Relaxed structures: In0.9375Al0.0625P/In0.125Al0.6875Ga0.1875As on InP(001)

Each layer is strained to the substrate's lattice, and an alloy is one quasirandom cell.

A superlattice of the two layers (Al17As24Ga4In27P24), relaxed in r2SCAN:
96
Lattice="8.3226 0 0 0 8.3226 0 0 0 34.1104" pbc="T T T"
In 4.173 4.183 0.716
In 8.311 4.184 0.729
In 4.175 8.302 0.723
In 8.311 8.302 0.768
P 2.093 0.009 2.199
P 2.084 4.154 2.183
P 6.238 4.178 2.204
P 6.23 8.308 2.221
In 2.084 2.085 3.687
In 6.238 2.085 3.661
In 2.084 6.24 3.651
In 6.238 6.239 3.681
P 8.304 2.082 5.149
P 0.006 6.242 5.119
P 4.155 6.241 5.125
P 4.179 2.083 5.155
In 4.183 4.18 6.604
In 8.3 4.18 6.602
In 4.183 8.306 6.604
In 8.3 8.306 6.603
P 2.08 0.001 8.03
P 2.081 4.162 8.025
P 6.24 4.267 8.116
P 6.241 8.219 8.121
In 2.083 2.085 9.476
In 6.238 2.085 9.473
In 2.083 6.24 9.479
Al 6.239 6.24 9.476
P 4.266 6.238 10.843
P 8.217 6.231 10.829
P 0 2.092 10.919
P 4.16 2.086 10.934
In 8.306 8.302 12.317
In 4.179 4.183 12.369
In 8.304 4.184 12.36
In 4.179 8.301 12.352
P 6.262 0.007 13.809
P 2.077 4.179 13.825
P 2.061 8.304 13.78
P 6.245 4.155 13.856
In 2.058 2.059 15.265
In 6.265 2.059 15.304
In 2.056 6.262 15.294
In 6.263 6.263 15.271
P 4.152 1.974 16.731
P 4.176 6.346 16.707
P 0.011 2.078 16.824
P 8.303 6.244 16.8
Al 8.305 4.177 18.05
Al 4.177 8.306 18.045
In 4.182 4.172 18.051
Al 8.306 8.307 18.054
As 1.983 4.255 19.446
As 2.082 8.225 19.362
As 6.24 0.001 19.45
As 6.343 4.158 19.534
In 2.065 2.059 20.85
Ga 2.064 6.256 20.848
Al 6.258 6.256 20.845
Al 6.259 2.066 20.855
As 4.164 6.245 22.205
As 8.319 6.254 22.236
As 4.255 2.079 22.285
As 8.226 2.073 22.319
Ga 4.175 4.179 23.607
Al 8.308 4.179 23.61
Al 4.176 8.308 23.603
Al 8.309 8.308 23.607
As 2.071 0.005 24.931
As 2.08 4.157 24.961
As 6.244 4.171 24.991
As 6.253 8.31 24.96
Al 2.069 2.065 26.319
Al 6.255 2.064 26.32
Ga 2.066 6.256 26.306
Al 6.253 6.256 26.312
As 4.162 1.983 27.636
As 4.172 6.335 27.614
As 0.002 2.082 27.714
As 8.307 6.241 27.691
In 4.185 4.173 29.078
Al 8.307 4.178 29.071
Al 4.178 8.305 29.069
Al 8.308 8.307 29.065
As 2.079 8.23 30.381
As 1.983 4.253 30.474
As 6.245 8.32 30.468
As 6.349 4.16 30.563
In 2.063 2.056 31.884
Al 6.263 2.059 31.879
Ga 2.062 6.263 31.867
Al 6.26 6.26 31.874
As 4.16 6.245 33.201
As 0.001 6.266 33.243
As 4.264 2.078 33.287
As 8.221 2.061 33.332
